Relaxed point defects in CoAl3 (C2/m)

Each is one defect in a periodic cell, named by the atoms that it adds and removes. Nearby atoms may have rearranged, and its site needn't be the most stable one. Unless it was free, the lattice is the bulk crystal's, which may come from another functional.

One interstitial Al atom (Al49Co16), relaxed in r2SCAN with the lattice free:
65
Lattice="-5.1713 -2.0348 -6.6757 8.4377 -6.1123 -0.0044 -16.8724 -4.0706 0.0115" pbc="T T T"
Al -20.829 -6.132 -6.371
Al -9.829 -8.172 -6.058
Al -15.564 -9.911 -6
Al -7.105 -8.2 -6.042
Al -18.106 -6.114 -5.996
Al -15.483 -6.102 -6.044
Al -1.375 -6.094 -5.997
Al -7.139 -4.305 -5.984
Al -9.83 -4.082 -5.978
Co -10.789 -10.259 -5.286
Co -2.286 -8.142 -5.251
Co -2.363 -4.01 -5.277
Co -10.744 -6.131 -5.236
Al -13.122 -10.165 -4.878
Al -4.652 -8.149 -4.923
Al -13.09 -6.086 -4.9
Al -4.692 -4.138 -4.883
Co -5.987 -2.048 -4.687
Co -14.491 -8.134 -4.574
Co -6.083 -6.134 -4.586
Co -14.492 -4.075 -4.557
Al -8.479 -10.192 -4.485
Al -0.015 -8.151 -4.534
Al -8.512 -6.167 -4.452
Al -0.079 -4.037 -4.467
Al -11.617 -8.125 -4.115
Al -3.145 -6.121 -4.066
Al -11.628 -4.068 -4.049
Al -3.117 -2.081 -3.935
Al -6.834 -8.169 -3.395
Al -15.283 -6.099 -3.386
Al 1.571 -6.135 -3.396
Al -6.878 -4.064 -3.387
Al -10.596 -10.154 -2.847
Al -2.088 -8.166 -2.734
Al -10.566 -6.112 -2.716
Al -2.093 -4.109 -2.667
Al -13.633 -8.197 -2.316
Al -5.2 -6.067 -2.331
Al -5.234 -2.042 -2.297
Co 0.781 -8.159 -2.225
Co -7.629 -6.1 -2.196
Al -13.698 -4.083 -2.247
Co 0.778 -4.101 -2.208
Co -7.725 -10.186 -2.096
Al -9.02 -8.097 -1.901
Al -0.622 -6.151 -1.883
Al -9.06 -4.083 -1.86
Al -0.59 -2.069 -1.905
Co -11.348 -8.224 -1.506
Co -2.968 -6.103 -1.546
Co -11.427 -4.092 -1.531
Co -2.923 -1.975 -1.497
Al -3.882 -8.152 -0.803
Al -6.574 -7.926 -0.797
Al -12.337 -6.14 -0.786
Al 4.394 -6.12 -0.786
Al 1.851 -2.325 -0.781
Al 1.771 -6.127 -0.738
Al -3.883 -4.061 -0.725
Al -6.607 -4.039 -0.74
Al 7.119 -6.102 -0.412
Al -0.048 -8.156 -0.054
Al -0.117 -4.16 -0.077
Al -8.432 -6.04 -0.033
